Relaxed surfaces of MnSb2O6 (P-31m)

Miller indices refer to the conventional cell with roughly a = 5.2 Å, c = 4.7 Å. A slab's termination, or an adsorbate's site, needn't be the most stable one. Unless it was free, the lattice is the bulk crystal's, which may come from another functional.

A (10-12) slab (8 Mn, 48 O and 16 Sb atoms), relaxed in r2SCAN:
72
Lattice="5.2161 0 0 0 20.3121 0 0 0 22.3782" pbc="T T F"
O 3.041 8.958 5.793
O 3.038 19.113 5.793
O 2.286 2.159 6.123
O 2.29 12.317 6.122
O 0.941 7.036 6.453
O 0.939 17.19 6.453
Sb 2.929 0.516 6.735
Sb 2.93 10.673 6.735
Mn 2.577 3.962 7.017
O 3.493 5.953 6.972
Mn 2.575 14.121 7.015
O 3.49 16.108 6.974
Sb 2.534 7.757 7.313
Sb 2.531 17.914 7.314
O 4.621 0.738 7.428
O 4.621 10.895 7.431
O 0.676 4.458 7.768
O 0.675 14.614 7.768
Sb 5.176 6.362 8.003
O 1.863 9.582 7.983
Sb 5.174 16.518 8.004
O 1.861 19.739 7.985
O 4.216 8.053 8.36
O 4.213 18.208 8.362
O 3.502 3.086 8.708
O 3.499 13.242 8.707
O 1.639 6.952 8.945
O 1.636 17.108 8.946
Mn 0.067 10.009 9.101
Mn 0.062 20.167 9.103
O 0.981 1.971 9.338
O 0.978 12.124 9.339
Sb 0.002 3.702 9.493
Sb 0.001 13.855 9.492
O 4.446 5.523 9.655
O 4.445 15.676 9.655
O 3.372 0.618 10.225
O 3.369 10.771 10.224
Sb 2.599 2.439 10.387
Sb 2.598 12.593 10.386
O 1.622 4.17 10.54
O 1.619 14.322 10.541
Mn 2.536 6.289 10.777
Mn 2.538 16.439 10.775
O 0.96 9.343 10.934
O 0.964 19.5 10.934
O 4.316 3.053 11.172
O 4.314 13.207 11.17
O 3.6 8.241 11.519
O 3.603 18.399 11.518
O 0.738 6.712 11.897
Sb 2.64 9.933 11.876
O 0.739 16.867 11.895
Sb 2.643 20.09 11.876
O 1.926 1.681 12.112
O 1.924 11.836 12.111
O 3.194 5.401 12.448
O 3.195 15.558 12.452
Sb 0.066 8.537 12.566
Sb 0.069 18.693 12.565
O 4.326 0.187 12.906
Mn 0.025 2.175 12.863
O 4.323 10.342 12.907
Mn 0.024 12.333 12.862
Sb 4.886 5.621 13.143
Sb 4.887 15.779 13.145
O 1.659 9.259 13.426
O 1.662 19.416 13.426
O 0.31 3.978 13.757
O 0.313 14.135 13.756
O 4.774 7.336 14.086
O 4.78 17.494 14.087

A (10-12) slab with H added as an adsorbate (1 H, 8 Mn, 48 O and 16 Sb atoms, net moment 0.8 μB), relaxed in r2SCAN with the first 22 atoms held:
73
Lattice="5.2161 0 0 0 20.3121 0 0 0 22.3782" pbc="T T F"
O 3.041 8.958 5.793
O 3.038 19.113 5.793
O 2.286 2.159 6.123
O 2.29 12.317 6.122
O 0.941 7.036 6.453
O 0.939 17.19 6.453
Sb 2.929 0.516 6.735
Sb 2.93 10.673 6.735
Mn 2.577 3.962 7.017
O 3.493 5.953 6.972
Mn 2.575 14.121 7.015
O 3.49 16.108 6.974
Sb 2.534 7.757 7.313
Sb 2.531 17.914 7.314
O 4.621 0.738 7.428
O 4.621 10.895 7.431
O 0.676 4.458 7.768
O 0.675 14.614 7.768
Sb 5.176 6.362 8.003
O 1.863 9.582 7.983
Sb 5.174 16.518 8.004
O 1.861 19.739 7.985
O 4.231 8.069 8.327
O 4.217 18.213 8.353
O 3.548 3.094 8.678
O 3.499 13.249 8.67
O 1.64 17.101 8.943
O 1.651 6.928 8.974
Mn 0.04 10.002 9.069
Mn 0.062 20.154 9.074
O 0.997 1.987 9.317
O 0.97 12.131 9.283
Sb 0.029 3.736 9.525
Sb 5.21 13.849 9.473
O 4.433 15.673 9.645
O 4.457 5.542 9.676
O 3.418 0.566 10.144
O 3.341 10.77 10.121
Sb 2.641 2.404 10.32
Sb 2.589 12.588 10.336
O 1.692 4.169 10.528
O 1.619 14.321 10.506
Mn 2.558 16.381 10.749
O 0.909 9.314 10.825
O 0.978 19.434 10.858
Mn 2.479 6.27 10.992
O 4.326 3.002 11.148
O 4.303 13.199 11.135
O 3.537 8.221 11.37
O 3.633 18.317 11.438
Sb 2.595 9.915 11.767
Sb 2.672 20.006 11.774
O 0.757 16.792 11.856
O 1.987 1.586 12.024
O 1.888 11.824 12.019
O 0.718 6.699 12.142
O 3.2 15.519 12.439
O 3.253 5.472 12.49
Sb 0.005 8.561 12.49
Sb 0.098 18.612 12.5
Mn 0.07 1.965 12.743
O 4.28 10.385 12.736
O 4.348 0.087 12.831
Mn 0.004 12.278 12.819
Sb 4.9 15.716 13.121
H 1.585 3.931 13.156
O 1.607 9.328 13.319
O 1.696 19.348 13.337
O 0.677 3.697 13.404
Sb 4.782 5.776 13.642
O 0.325 14.075 13.729
O 4.465 7.737 14.036
O 4.803 17.445 14.04

A (10-12) slab with H added as an adsorbate (1 H, 8 Mn, 48 O and 16 Sb atoms, net moment 1 μB), relaxed in r2SCAN with the first 22 atoms held:
73
Lattice="5.2161 0 0 0 20.3121 0 0 0 22.3782" pbc="T T F"
O 3.041 8.958 5.793
O 3.038 19.113 5.793
O 2.286 2.159 6.123
O 2.29 12.317 6.122
O 0.941 7.036 6.453
O 0.939 17.19 6.453
Sb 2.929 0.516 6.735
Sb 2.93 10.673 6.735
Mn 2.577 3.962 7.017
O 3.493 5.953 6.972
Mn 2.575 14.121 7.015
O 3.49 16.108 6.974
Sb 2.534 7.757 7.313
Sb 2.531 17.914 7.314
O 4.621 0.738 7.428
O 4.621 10.895 7.431
O 0.676 4.458 7.768
O 0.675 14.614 7.768
Sb 5.176 6.362 8.003
O 1.863 9.582 7.983
Sb 5.174 16.518 8.004
O 1.861 19.739 7.985
O 4.225 8.062 8.345
O 4.216 18.211 8.356
O 3.523 3.097 8.694
O 3.502 13.244 8.677
O 1.638 17.102 8.943
O 1.647 6.93 8.965
Mn 0.057 9.989 9.078
Mn 0.053 20.144 9.075
O 0.98 1.987 9.32
O 0.974 12.126 9.302
Sb 0.014 3.73 9.514
Sb 5.215 13.85 9.474
O 4.437 15.672 9.647
O 4.458 5.538 9.681
O 3.384 0.577 10.165
O 3.353 10.764 10.155
Sb 2.609 2.412 10.343
Sb 2.596 12.586 10.344
O 1.663 4.169 10.546
O 1.622 14.319 10.513
Mn 2.544 16.385 10.756
O 0.972 9.298 10.873
O 0.957 19.433 10.871
Mn 2.534 6.217 10.997
O 4.309 2.996 11.147
O 4.307 13.21 11.14
O 3.587 8.224 11.5
O 3.607 18.327 11.456
Sb 2.64 9.938 11.823
Sb 2.642 20.016 11.792
O 0.736 16.801 11.869
O 1.931 1.593 12.043
O 1.912 11.837 12.049
O 0.765 6.713 12.245
O 3.383 5.491 12.541
Sb 0.06 8.556 12.512
O 3.181 15.52 12.454
Sb 0.073 18.621 12.511
Mn 0.023 1.992 12.713
O 4.328 0.109 12.832
O 4.334 10.416 12.761
Mn 0.021 12.314 12.817
Sb 4.88 15.729 13.133
O 0.417 3.619 13.444
O 1.637 9.343 13.381
O 1.67 19.354 13.354
Sb 4.964 5.44 13.591
O 0.317 14.096 13.755
O 4.779 17.458 14.054
O 4.494 7.992 14.228
H 5.005 8.381 14.95

A (10-12) slab with H added as an adsorbate (1 H, 8 Mn, 48 O and 16 Sb atoms, net moment 1 μB), relaxed in r2SCAN with the first 22 atoms held:
73
Lattice="5.2161 0 0 0 20.3121 0 0 0 22.3782" pbc="T T F"
O 3.041 8.958 5.793
O 3.038 19.113 5.793
O 2.286 2.159 6.123
O 2.29 12.317 6.122
O 0.941 7.036 6.453
O 0.939 17.19 6.453
Sb 2.929 0.516 6.735
Sb 2.93 10.673 6.735
Mn 2.577 3.962 7.017
O 3.493 5.953 6.972
Mn 2.575 14.121 7.015
O 3.49 16.108 6.974
Sb 2.534 7.757 7.313
Sb 2.531 17.914 7.314
O 4.621 0.738 7.428
O 4.621 10.895 7.431
O 0.676 4.458 7.768
O 0.675 14.614 7.768
Sb 5.176 6.362 8.003
O 1.863 9.582 7.983
Sb 5.174 16.518 8.004
O 1.861 19.739 7.985
O 4.218 8.05 8.355
O 4.217 18.214 8.355
O 3.525 3.093 8.709
O 3.503 13.253 8.689
O 1.637 17.11 8.944
O 1.644 6.937 8.952
Mn 0.059 9.999 9.099
Mn 0.05 20.118 9.073
O 0.946 1.978 9.335
O 0.98 12.133 9.313
Sb 0.015 3.738 9.526
Sb 0.001 13.852 9.482
O 4.442 15.679 9.65
O 4.46 5.539 9.687
O 3.376 0.584 10.18
O 3.363 10.778 10.176
Sb 2.59 2.396 10.333
Sb 2.6 12.594 10.362
O 1.626 14.33 10.517
O 1.663 4.147 10.566
Mn 2.541 16.38 10.758
Mn 2.586 6.393 10.916
O 0.97 9.308 10.896
O 0.966 19.443 10.887
O 4.268 3.026 11.19
O 4.315 13.216 11.154
O 3.614 8.248 11.444
O 3.614 18.345 11.469
Sb 2.641 9.935 11.834
Sb 2.646 20.022 11.816
O 0.739 16.812 11.88
O 1.917 1.606 12.058
O 1.918 11.845 12.064
O 0.898 6.729 12.171
H 3.645 4.471 12.381
O 3.186 15.537 12.461
Sb 0.08 18.628 12.524
O 3.59 5.408 12.625
Sb 0.066 8.559 12.558
Mn 0.045 2.029 12.714
O 4.342 0.142 12.828
O 4.327 10.385 12.816
Mn 0.025 12.298 12.843
Sb 4.884 15.733 13.145
O 0.378 3.569 13.425
O 1.658 9.346 13.394
O 1.673 19.366 13.375
Sb 0.047 5.723 13.73
O 0.323 14.099 13.754
O 4.583 7.614 14.073
O 4.781 17.469 14.062

A (10-12) slab with H added as an adsorbate (1 H, 8 Mn, 48 O and 16 Sb atoms, net moment 1 μB), relaxed in r2SCAN with the first 22 atoms held:
73
Lattice="5.2161 0 0 0 20.3121 0 0 0 22.3782" pbc="T T F"
O 3.041 8.958 5.793
O 3.038 19.113 5.793
O 2.286 2.159 6.123
O 2.29 12.317 6.122
O 0.941 7.036 6.453
O 0.939 17.19 6.453
Sb 2.929 0.516 6.735
Sb 2.93 10.673 6.735
Mn 2.577 3.962 7.017
O 3.493 5.953 6.972
Mn 2.575 14.121 7.015
O 3.49 16.108 6.974
Sb 2.534 7.757 7.313
Sb 2.531 17.914 7.314
O 4.621 0.738 7.428
O 4.621 10.895 7.431
O 0.676 4.458 7.768
O 0.675 14.614 7.768
Sb 5.176 6.362 8.003
O 1.863 9.582 7.983
Sb 5.174 16.518 8.004
O 1.861 19.739 7.985
O 4.225 8.062 8.342
O 4.216 18.211 8.356
O 3.523 3.1 8.696
O 3.499 13.249 8.679
O 1.638 17.102 8.943
O 1.646 6.932 8.965
Mn 0.055 9.981 9.076
Mn 0.054 20.145 9.077
O 0.981 1.989 9.32
O 0.973 12.127 9.303
Sb 0.015 3.731 9.515
Sb 5.213 13.85 9.475
O 4.438 15.672 9.648
O 4.462 5.54 9.682
O 3.357 10.771 10.137
O 3.381 0.58 10.168
Sb 2.609 2.414 10.345
Sb 2.593 12.589 10.345
O 1.663 4.172 10.546
O 1.618 14.318 10.52
Mn 2.546 16.391 10.757
O 0.969 9.291 10.877
O 0.957 19.437 10.874
Mn 2.536 6.218 10.993
O 4.311 2.996 11.148
O 4.305 13.205 11.142
O 3.606 8.225 11.452
O 3.607 18.331 11.458
Sb 2.648 9.924 11.787
Sb 2.641 20.02 11.795
O 0.738 16.806 11.868
O 1.929 1.599 12.046
O 1.912 11.816 12.045
O 0.771 6.713 12.293
O 3.376 5.484 12.537
Sb 0.064 8.55 12.529
O 3.186 15.521 12.452
Sb 0.073 18.625 12.513
Mn 0.022 2.001 12.717
O 4.329 0.115 12.832
O 4.34 10.404 12.754
Mn 0.021 12.309 12.821
Sb 4.885 15.729 13.131
O 1.696 9.279 13.368
O 1.669 19.358 13.357
O 0.403 3.623 13.452
Sb 4.939 5.444 13.612
O 0.322 14.093 13.745
O 4.781 17.457 14.053
O 4.468 7.992 14.223
H 3.547 8.295 14.272

A (10-12) slab (8 Mn, 48 O and 16 Sb atoms, net moment 1.9 μB), relaxed in r2SCAN with the first 22 atoms held:
72
Lattice="5.2161 0 0 0 20.3121 0 0 0 22.3782" pbc="T T F"
O 3.041 8.958 5.793
O 3.038 19.113 5.793
O 2.286 2.159 6.123
O 2.29 12.317 6.122
O 0.941 7.036 6.453
O 0.939 17.19 6.453
Sb 2.929 0.516 6.735
Sb 2.93 10.673 6.735
Mn 2.577 3.962 7.017
O 3.493 5.953 6.972
Mn 2.575 14.121 7.015
O 3.49 16.108 6.974
Sb 2.534 7.757 7.313
Sb 2.531 17.914 7.314
O 4.621 0.738 7.428
O 4.621 10.895 7.431
O 0.676 4.458 7.768
O 0.675 14.614 7.768
Sb 5.176 6.362 8.003
O 1.863 9.582 7.983
Sb 5.174 16.518 8.004
O 1.861 19.739 7.985
O 4.234 8.067 8.327
O 4.216 18.211 8.355
O 3.516 3.09 8.681
O 3.508 13.251 8.674
O 1.639 17.102 8.943
O 1.666 6.913 8.981
Mn 0.059 10.022 9.074
Mn 0.052 20.147 9.079
O 0.969 1.976 9.307
O 0.984 12.131 9.289
Sb 0 3.72 9.51
Sb 0.004 13.853 9.477
O 4.44 15.673 9.648
O 4.417 5.539 9.66
O 3.379 10.777 10.115
O 3.36 0.571 10.166
Sb 2.593 2.406 10.334
Sb 2.604 12.589 10.342
O 1.652 4.164 10.516
O 1.629 14.319 10.511
O 0.972 9.316 10.804
Mn 2.544 16.395 10.761
Mn 2.597 6.28 10.916
O 0.945 19.436 10.877
O 4.299 2.973 11.127
O 4.319 13.197 11.139
O 3.612 8.21 11.324
O 3.593 18.328 11.461
Sb 2.66 9.9 11.756
Sb 2.63 20.02 11.802
O 0.736 16.803 11.866
O 1.913 1.605 12.046
O 0.878 6.679 12.003
O 1.93 11.806 12.026
O 3.411 5.47 12.311
Sb 0.084 8.518 12.45
O 3.19 15.513 12.44
Sb 0.06 18.621 12.516
Mn 0.03 2.02 12.725
O 4.346 10.346 12.727
O 4.316 0.112 12.833
Mn 0.038 12.27 12.814
Sb 4.888 15.715 13.126
O 1.68 9.279 13.297
O 0.317 3.664 13.373
O 1.654 19.358 13.361
Sb 4.987 5.628 13.452
O 0.326 14.074 13.723
O 4.586 7.603 13.956
O 4.774 17.443 14.05
